Relaxed structures from a DFT study of SiMe3(NMe2) adsorbed on amorphous Si3N4 with 4.3 NH2 and 4.3 NH per nm²

They can include metastable forms and reference structures, such as a clean host or a free molecule. Learned potentials proposed many of the starting structures, and made any amorphous part.

A slab (C5H43N47Si32), relaxed in r2SCAN+rVV10 with the first 39 atoms held:
127
Lattice="10.7284 0 0 0.5929 10.8538 0 0 0 30" pbc="T T F"
H 2.188 4.547 5
H 5.754 2.33 5.18
H 10.494 4.261 5.169
H 3.997 7.335 5.398
H 6.981 8.052 5.417
H 3.483 2.948 5.589
H 6.258 10.457 5.727
H 5.228 4.859 5.786
Si 1.007 4.577 5.898
H 1.956 8.568 6.009
H 10.335 1.802 6.179
N 3.734 6.919 6.282
Si 5.192 1.868 6.478
N 3.711 2.662 6.536
N 8.811 6.255 6.483
H 2.967 10.382 6.474
N 5.474 0.144 6.553
H 8.732 0.884 6.606
H 11.187 8.916 6.608
N 0.959 6.191 6.706
Si 7.428 7.49 6.714
N 8.138 0.096 6.828
Si 4.791 5.75 6.882
Si 2.231 7.385 6.867
N 10.335 8.554 7.019
N 1.193 3.546 7.276
Si 10.277 6.88 7.401
N 3.258 10.443 7.433
Si 10.619 2.415 7.501
N 6.178 6.616 7.522
Si 6.697 0.455 7.707
N 6.376 2.136 7.84
Si 2.889 3.427 7.774
Si 9.291 9.658 7.783
Si 8.696 4.95 7.914
N 7.897 8.588 7.904
N 9.094 3.269 7.985
N 3.942 4.813 8.137
N 2.371 7.853 8.543
Si 2.255 0.796 8.613
N 0.534 1.136 8.564
Si 3.483 9.261 8.634
Si 7.497 3.029 8.837
N 9.806 5.957 8.787
N 7.272 4.738 8.886
N 3.075 2.26 8.995
N 4.979 8.639 9.027
Si 6.643 8.909 9.041
Si 6.427 6.199 9.215
N 7.098 10.527 9.343
N 9.64 10.515 9.322
Si 3.915 5.105 9.82
N 3.41 10.562 9.81
Si 10.52 0.266 9.904
Si 1.957 7.073 10.107
N 7.055 7.58 10.08
N 5.013 6.286 10.243
N 2.29 5.351 10.269
N 7.789 2.459 10.459
Si 10.031 5.741 10.45
Si 8.414 10.334 10.513
Si 3.652 2.451 10.616
N 4.632 3.796 10.593
Si 4.704 7.939 10.634
N 0.952 9.679 10.622
N 10.531 4.113 10.838
N 11.099 7.057 10.766
N 4.736 1.269 11.233
N 3.031 7.993 11.154
N 10.48 1.355 11.277
Si 9.433 2.776 11.28
Si 4.37 10.708 11.254
Si 1.469 4.265 11.399
Si 10.616 8.575 11.434
N 8.933 8.861 11.392
Si 6.445 1.776 11.537
H 5.072 4.049 11.469
N 8.704 5.999 11.498
N 2.227 2.696 11.577
Si 7.897 7.489 11.553
N 5.277 9.284 11.6
Si 2.135 9.364 11.846
N 7.38 0.394 11.901
Si 1.272 1.404 12.228
H 8.628 5.327 12.253
N 2.945 10.827 12.325
H 5.506 9.09 12.566
H 7.774 10.65 12.692
N 6.199 2.829 12.864
N 8.998 3.197 12.913
N 0.848 8.814 12.886
N 1.619 4.982 12.958
N 6.991 7.494 13.011
H 6.876 3.518 13.148
H 1.308 5.937 13.062
H 5.303 2.889 13.318
H 8.535 2.444 13.412
H 9.846 3.405 13.433
H 6.811 6.611 13.463
H 0.945 8.149 13.639
H 1.334 4.414 13.745
H 7.115 8.235 13.695
N 0.805 1.864 13.83
H 9.599 10.692 14.143
H 10.755 1.331 14.198
H 5.447 10.776 14.369
H 1.571 1.786 14.489
H 6.407 0.714 14.647
H 9.309 7.614 14.646
C 5.689 0.016 15.076
H 5.088 8.493 15.127
C 9.556 10.808 15.23
N 6.89 9.567 15.318
H 8.633 0.968 15.473
H 10.577 10.687 15.606
C 9.231 7.816 15.716
C 5.902 8.633 15.848
H 5.28 0.467 15.995
H 6.354 7.656 16.03
Si 8.492 9.504 16.029
H 10.238 7.781 16.143
H 8.66 7.005 16.172
H 5.456 8.985 16.79
C 8.413 9.809 17.877
H 7.979 10.787 18.101
H 9.41 9.783 18.323
H 7.807 9.054 18.384

A slab (C5H43N47Si32), relaxed in r2SCAN+rVV10 with the first 39 atoms held:
127
Lattice="10.7284 0 0 0.5929 10.8538 0 0 0 30" pbc="T T F"
H 2.188 4.547 5
H 5.754 2.33 5.18
H 10.494 4.261 5.169
H 3.997 7.335 5.398
H 6.981 8.052 5.417
H 3.483 2.948 5.589
H 6.258 10.457 5.727
H 5.228 4.859 5.786
Si 1.007 4.577 5.898
H 1.956 8.568 6.009
H 10.335 1.802 6.179
N 3.734 6.919 6.282
Si 5.192 1.868 6.478
N 3.711 2.662 6.536
N 8.811 6.255 6.483
H 2.967 10.382 6.474
N 5.474 0.144 6.553
H 8.732 0.884 6.606
H 11.187 8.916 6.608
N 0.959 6.191 6.706
Si 7.428 7.49 6.714
N 8.138 0.096 6.828
Si 4.791 5.75 6.882
Si 2.231 7.385 6.867
N 10.335 8.554 7.019
N 1.193 3.546 7.276
Si 10.277 6.88 7.401
N 3.258 10.443 7.433
Si 10.619 2.415 7.501
N 6.178 6.616 7.522
Si 6.697 0.455 7.707
N 6.376 2.136 7.84
Si 2.889 3.427 7.774
Si 9.291 9.658 7.783
Si 8.696 4.95 7.914
N 7.897 8.588 7.904
N 9.094 3.269 7.985
N 3.942 4.813 8.137
N 2.371 7.853 8.543
Si 2.255 0.796 8.614
N 0.533 1.137 8.565
Si 3.484 9.261 8.634
Si 7.497 3.029 8.837
N 9.806 5.957 8.787
N 7.272 4.738 8.886
N 3.075 2.26 8.994
N 4.979 8.64 9.028
Si 6.643 8.909 9.04
Si 6.427 6.199 9.215
N 7.098 10.527 9.343
N 9.64 10.515 9.322
Si 3.915 5.105 9.82
N 3.41 10.562 9.81
Si 10.519 0.266 9.904
Si 1.957 7.073 10.107
N 7.056 7.579 10.079
N 5.013 6.286 10.243
N 2.29 5.351 10.269
N 7.79 2.459 10.459
Si 10.031 5.741 10.45
Si 8.414 10.334 10.513
Si 3.652 2.451 10.616
N 4.632 3.796 10.592
Si 4.704 7.939 10.635
N 0.952 9.679 10.622
N 10.531 4.113 10.838
N 11.099 7.057 10.766
N 4.736 1.269 11.232
N 3.031 7.993 11.154
N 10.48 1.354 11.278
Si 9.433 2.776 11.281
Si 4.37 10.707 11.255
Si 1.47 4.265 11.399
Si 10.616 8.575 11.434
N 8.932 8.861 11.393
Si 6.445 1.776 11.537
H 5.072 4.049 11.468
N 8.705 6 11.499
N 2.227 2.696 11.576
Si 7.895 7.489 11.553
N 5.278 9.283 11.602
Si 2.134 9.364 11.845
N 7.38 0.395 11.901
Si 1.273 1.404 12.228
H 8.628 5.327 12.254
N 2.945 10.826 12.325
H 5.49 9.087 12.572
H 7.771 10.648 12.689
N 6.198 2.83 12.862
N 8.997 3.198 12.914
N 0.848 8.814 12.886
N 1.621 4.982 12.958
N 6.985 7.488 13.008
H 6.876 3.518 13.149
H 1.315 5.94 13.059
H 5.303 2.889 13.318
H 8.537 2.443 13.413
H 9.846 3.408 13.432
H 6.825 6.604 13.466
H 0.946 8.149 13.639
H 1.332 4.417 13.745
H 7.104 8.232 13.691
N 0.807 1.867 13.83
H 9.616 10.684 14.137
H 10.763 1.331 14.204
H 5.479 10.789 14.379
H 1.577 1.798 14.486
H 6.453 0.703 14.643
H 9.35 7.612 14.596
C 5.729 0.015 15.078
H 5.091 8.513 15.143
C 9.589 10.778 15.227
N 6.912 9.557 15.313
H 8.683 0.936 15.497
H 10.613 10.634 15.586
C 9.245 7.783 15.669
C 5.917 8.638 15.853
H 5.336 0.471 16.002
H 6.356 7.654 16.027
Si 8.518 9.47 16.012
H 8.652 6.965 16.083
H 10.239 7.721 16.122
H 5.489 8.995 16.802
C 8.449 9.748 17.864
H 8.004 10.717 18.105
H 9.45 9.727 18.304
H 7.856 8.978 18.365

A slab (C5H43N47Si32), relaxed in r2SCAN+rVV10 with the first 39 atoms held:
127
Lattice="10.7284 0 0 0.5929 10.8538 0 0 0 30" pbc="T T F"
H 2.188 4.547 5
H 5.754 2.33 5.18
H 10.494 4.261 5.169
H 3.997 7.335 5.398
H 6.981 8.052 5.417
H 3.483 2.948 5.589
H 6.258 10.457 5.727
H 5.228 4.859 5.786
Si 1.007 4.577 5.898
H 1.956 8.568 6.009
H 10.335 1.802 6.179
N 3.734 6.919 6.282
Si 5.192 1.868 6.478
N 3.711 2.662 6.536
N 8.811 6.255 6.483
H 2.967 10.382 6.474
N 5.474 0.144 6.553
H 8.732 0.884 6.606
H 11.187 8.916 6.608
N 0.959 6.191 6.706
Si 7.428 7.49 6.714
N 8.138 0.096 6.828
Si 4.791 5.75 6.882
Si 2.231 7.385 6.867
N 10.335 8.554 7.019
N 1.193 3.546 7.276
Si 10.277 6.88 7.401
N 3.258 10.443 7.433
Si 10.619 2.415 7.501
N 6.178 6.616 7.522
Si 6.697 0.455 7.707
N 6.376 2.136 7.84
Si 2.889 3.427 7.774
Si 9.291 9.658 7.783
Si 8.696 4.95 7.914
N 7.897 8.588 7.904
N 9.094 3.269 7.985
N 3.942 4.813 8.137
N 2.371 7.853 8.543
Si 2.255 0.796 8.612
N 0.534 1.143 8.568
Si 3.474 9.261 8.639
Si 7.492 3.034 8.842
N 9.797 5.969 8.789
N 7.275 4.75 8.897
N 3.077 2.261 8.994
N 4.974 8.639 8.991
Si 6.622 8.93 9.009
Si 6.406 6.203 9.219
N 7.1 10.533 9.34
N 9.647 10.52 9.303
Si 3.915 5.084 9.821
N 3.397 10.563 9.811
Si 10.52 0.265 9.9
Si 1.999 7.074 10.109
N 6.94 7.64 10.147
N 4.996 6.273 10.229
N 2.298 5.343 10.273
N 7.772 2.469 10.466
Si 10.054 5.75 10.451
Si 8.43 10.295 10.487
Si 3.641 2.437 10.621
N 4.631 3.779 10.612
Si 4.785 7.946 10.634
N 0.956 9.678 10.613
N 10.53 4.11 10.815
N 0.411 7.047 10.757
N 3.077 8.02 11.138
N 4.721 1.246 11.226
N 10.447 1.35 11.279
Si 9.422 2.788 11.272
N 8.964 8.823 11.317
Si 4.331 10.699 11.274
Si 1.464 4.259 11.394
Si 10.638 8.555 11.412
Si 6.427 1.746 11.525
H 5.019 4.056 11.505
N 8.751 6.039 11.52
N 2.207 2.682 11.573
Si 7.893 7.491 11.568
N 5.22 9.284 11.693
Si 2.135 9.356 11.841
N 7.268 0.283 11.856
H 6.18 9.563 11.876
H 8.519 5.272 12.145
Si 1.242 1.399 12.229
N 2.908 10.833 12.324
H 7.632 0.032 12.762
N 6.226 2.746 12.899
N 8.989 3.262 12.885
N 0.849 8.798 12.873
N 1.611 4.964 12.951
N 6.982 7.406 13.01
H 6.785 3.565 13.074
H 1.372 5.936 13.075
H 6.297 8.076 13.333
H 8.442 2.606 13.428
H 5.331 2.762 13.362
H 9.828 3.476 13.415
H 0.947 8.141 13.633
N 0.764 1.845 13.832
H 1.373 4.405 13.757
H 7.437 6.958 13.791
H 3.752 7.322 13.794
H 5.791 0.067 14.113
H 10.71 1.309 14.188
H 4.06 0.126 14.42
H 1.52 1.758 14.502
H 4.798 6.375 14.836
C 3.941 7.054 14.838
H 2.574 10.057 14.833
C 5.618 10.774 14.883
H 7.747 9.217 15.146
H 3.08 6.482 15.197
N 5.668 9.42 15.393
H 5.21 0.675 15.667
C 2.78 9.7 15.845
Si 4.253 8.552 15.911
C 6.975 9.083 15.915
H 7.011 8.038 16.234
H 1.887 9.178 16.198
H 2.93 10.57 16.491
H 7.258 9.704 16.78
C 4.487 7.96 17.676
H 5.294 7.23 17.77
H 3.575 7.476 18.035
H 4.71 8.79 18.351

A slab (C5H43N47Si32), relaxed in r2SCAN+rVV10 with the first 39 atoms held:
127
Lattice="10.7284 0 0 0.5929 10.8538 0 0 0 30" pbc="T T F"
H 2.188 4.547 5
H 5.754 2.33 5.18
H 10.494 4.261 5.169
H 3.997 7.335 5.398
H 6.981 8.052 5.417
H 3.483 2.948 5.589
H 6.258 10.457 5.727
H 5.228 4.859 5.786
Si 1.007 4.577 5.898
H 1.956 8.568 6.009
H 10.335 1.802 6.179
N 3.734 6.919 6.282
Si 5.192 1.868 6.478
N 3.711 2.662 6.536
N 8.811 6.255 6.483
H 2.967 10.382 6.474
N 5.474 0.144 6.553
H 8.732 0.884 6.606
H 11.187 8.916 6.608
N 0.959 6.191 6.706
Si 7.428 7.49 6.714
N 8.138 0.096 6.828
Si 4.791 5.75 6.882
Si 2.231 7.385 6.867
N 10.335 8.554 7.019
N 1.193 3.546 7.276
Si 10.277 6.88 7.401
N 3.258 10.443 7.433
Si 10.619 2.415 7.501
N 6.178 6.616 7.522
Si 6.697 0.455 7.707
N 6.376 2.136 7.84
Si 2.889 3.427 7.774
Si 9.291 9.658 7.783
Si 8.696 4.95 7.914
N 7.897 8.588 7.904
N 9.094 3.269 7.985
N 3.942 4.813 8.137
N 2.371 7.853 8.543
Si 2.253 0.797 8.612
N 0.532 1.134 8.56
Si 3.482 9.262 8.634
Si 7.498 3.03 8.835
N 9.808 5.955 8.785
N 7.27 4.738 8.882
N 3.07 2.261 8.997
N 4.98 8.647 9.038
Si 6.646 8.909 9.042
Si 6.428 6.199 9.217
N 7.097 10.528 9.345
N 9.639 10.514 9.32
Si 3.914 5.104 9.821
N 3.407 10.563 9.809
Si 10.519 0.263 9.899
Si 1.954 7.071 10.107
N 7.052 7.582 10.085
N 5.012 6.286 10.246
N 2.288 5.35 10.268
Si 10.029 5.739 10.449
N 7.791 2.459 10.454
Si 8.415 10.334 10.514
Si 3.649 2.45 10.618
N 4.626 3.795 10.593
Si 4.704 7.94 10.636
N 0.951 9.674 10.616
N 10.532 4.113 10.843
N 11.097 7.056 10.769
N 4.737 1.267 11.23
N 3.03 7.99 11.153
Si 4.371 10.706 11.249
N 10.482 1.352 11.27
Si 9.434 2.773 11.279
Si 1.47 4.265 11.401
Si 10.611 8.576 11.435
N 8.929 8.862 11.392
Si 6.448 1.781 11.53
H 5.086 4.031 11.465
N 8.69 5.989 11.478
N 2.224 2.692 11.586
Si 7.899 7.488 11.56
N 5.273 9.277 11.626
Si 2.13 9.36 11.841
N 7.388 0.402 11.9
Si 1.268 1.395 12.223
H 8.653 5.361 12.272
N 2.943 10.821 12.32
H 5.383 9.127 12.623
H 7.803 10.658 12.695
N 6.193 2.87 12.824
N 9.003 3.175 12.918
N 0.842 8.819 12.883
N 1.633 4.985 12.958
H 1.335 5.945 13.062
N 7.096 7.423 13.068
H 6.915 3.485 13.167
H 6.569 6.591 13.293
H 8.561 2.407 13.411
H 5.341 2.861 13.358
H 9.848 3.399 13.435
H 0.938 8.158 13.639
H 6.789 8.213 13.622
N 0.79 1.821 13.836
H 1.356 4.425 13.753
H 3.922 7.516 13.996
H 5.544 0.538 14.108
H 10.753 1.256 14.186
H 1.555 1.743 14.496
H 4.522 10.775 14.452
H 3.074 8.947 14.597
C 4.938 0.024 14.86
C 3.615 8.047 14.902
H 8.088 10.228 14.897
N 6.106 9.573 15.17
H 2.905 7.403 15.429
C 7.477 9.713 15.648
H 4.894 0.683 15.743
H 6.603 6.557 15.657
H 7.926 8.734 15.816
Si 5.042 8.47 16.025
C 6.016 6.946 16.491
H 7.545 10.298 16.579
H 5.33 6.159 16.815
H 6.702 7.141 17.318
H 3.733 10.126 17.35
C 4.368 9.268 17.582
H 3.764 8.56 18.155
H 5.173 9.616 18.235
